Relaxed surfaces of Co2Si (Pnma)

Miller indices refer to the conventional cell with roughly a = 4.9 Å, b = 3.7 Å, c = 7.1 Å. A slab's termination, or an adsorbate's site, needn't be the most stable one. Unless it was free, the lattice is the bulk crystal's, which may come from another functional.

A (210) slab (40 Co and 20 Si atoms, net moment 27.6 μB), relaxed in RPBE:
60
Lattice="7.0809 0 0 0 8.9623 0 0 0 22.9999" pbc="T T F"
Si 2.789 1.13 7.084
Co 1.496 3.374 7.11
Si 0.752 5.611 7.084
Co 2.044 7.855 7.11
Co 0.468 0.954 7.291
Co 3.072 5.435 7.291
Si 6.232 2.848 7.628
Co 3.93 3.057 7.595
Si 4.39 7.329 7.628
Co 6.691 7.538 7.595
Co 5.088 0.662 7.7
Co 5.533 5.143 7.7
Co 1.993 2.027 9.1
Co 1.548 6.508 9.1
Co 0.439 4.144 9.214
Si 2.792 4.213 9.207
Co 3.101 8.625 9.214
Si 0.748 8.694 9.207
Co 6.611 1.658 9.634
Co 4.01 6.139 9.634
Si 4.279 1.578 9.737
Si 6.343 6.059 9.737
Co 5.101 3.799 9.792
Co 5.521 8.28 9.792
Co 1.543 0.689 11.15
Co 1.998 5.17 11.15
Si 0.75 2.895 11.172
Si 2.79 7.376 11.172
Co 3.097 2.814 11.306
Co 0.444 7.295 11.306
Co 3.984 0.31 11.694
Co 6.637 4.791 11.694
Si 6.331 0.228 11.827
Si 4.291 4.71 11.827
Co 5.538 2.435 11.85
Co 5.083 6.916 11.85
Co 1.56 3.806 13.208
Co 1.98 8.287 13.208
Si 2.802 1.546 13.262
Si 0.738 6.027 13.262
Co 0.47 1.465 13.366
Co 3.071 5.947 13.366
Si 6.333 3.392 13.793
Co 3.98 3.461 13.786
Si 4.289 7.873 13.793
Co 6.642 7.942 13.786
Co 5.088 1.096 13.9
Co 5.533 5.578 13.9
Co 1.992 2.462 15.3
Co 1.548 6.943 15.3
Co 3.151 0.067 15.405
Si 0.849 0.276 15.372
Co 0.389 4.548 15.405
Si 2.691 4.757 15.372
Co 6.613 2.17 15.709
Co 4.009 6.651 15.709
Si 4.292 1.994 15.916
Co 5.037 4.231 15.89
Si 6.329 6.475 15.916
Co 5.584 8.712 15.89

A (210) slab with O added as an adsorbate (40 Co, 1 O and 20 Si atoms, net moment 28.2 μB), relaxed in RPBE with the first 30 atoms held:
61
Lattice="7.0809 0 0 0 8.9623 0 0 0 22.9999" pbc="T T F"
Si 2.789 1.13 5.834
Si 0.752 5.611 5.834
Co 1.496 3.374 5.86
Co 2.044 7.855 5.86
Co 0.468 0.954 6.041
Co 3.072 5.435 6.041
Co 3.93 3.057 6.345
Co 6.691 7.538 6.345
Si 6.232 2.848 6.378
Si 4.39 7.329 6.378
Co 5.088 0.662 6.45
Co 5.533 5.143 6.45
Co 1.993 2.027 7.85
Co 1.548 6.508 7.85
Co 0.439 4.144 7.964
Si 2.792 4.213 7.957
Co 3.101 8.625 7.964
Si 0.748 8.694 7.957
Co 6.611 1.658 8.384
Co 4.01 6.139 8.384
Si 4.279 1.578 8.487
Co 5.101 3.799 8.542
Si 6.343 6.059 8.487
Co 5.521 8.28 8.542
Co 1.543 0.689 9.9
Si 0.75 2.895 9.922
Co 1.998 5.17 9.9
Si 2.79 7.376 9.922
Co 3.097 2.814 10.056
Co 0.444 7.295 10.056
Co 3.985 0.31 10.437
Co 6.636 4.79 10.451
Si 6.324 0.211 10.603
Co 5.54 2.43 10.599
Si 4.297 4.714 10.571
Co 5.089 6.919 10.609
Co 1.987 8.28 11.94
Si 2.793 1.547 12
Co 1.555 3.8 11.955
Si 0.749 6.031 11.997
Co 0.461 1.451 12.132
Co 3.089 5.945 12.112
Si 6.327 3.387 12.544
Co 3.974 3.464 12.516
Co 5.079 1.09 12.642
Si 4.303 7.853 12.572
Co 6.649 7.935 12.607
Co 5.55 5.595 12.691
Co 1.964 2.463 14.044
Co 1.608 6.939 14.006
Co 3.095 0.108 14.094
Si 0.81 0.246 14.143
Si 2.714 4.759 14.111
Co 0.419 4.492 14.166
Co 6.599 2.159 14.477
Co 4 6.654 14.538
Si 4.237 2.041 14.629
Co 5.037 4.189 14.625
Si 6.526 6.447 14.631
Co 5.462 8.883 14.749
O 5.512 7.192 15.748
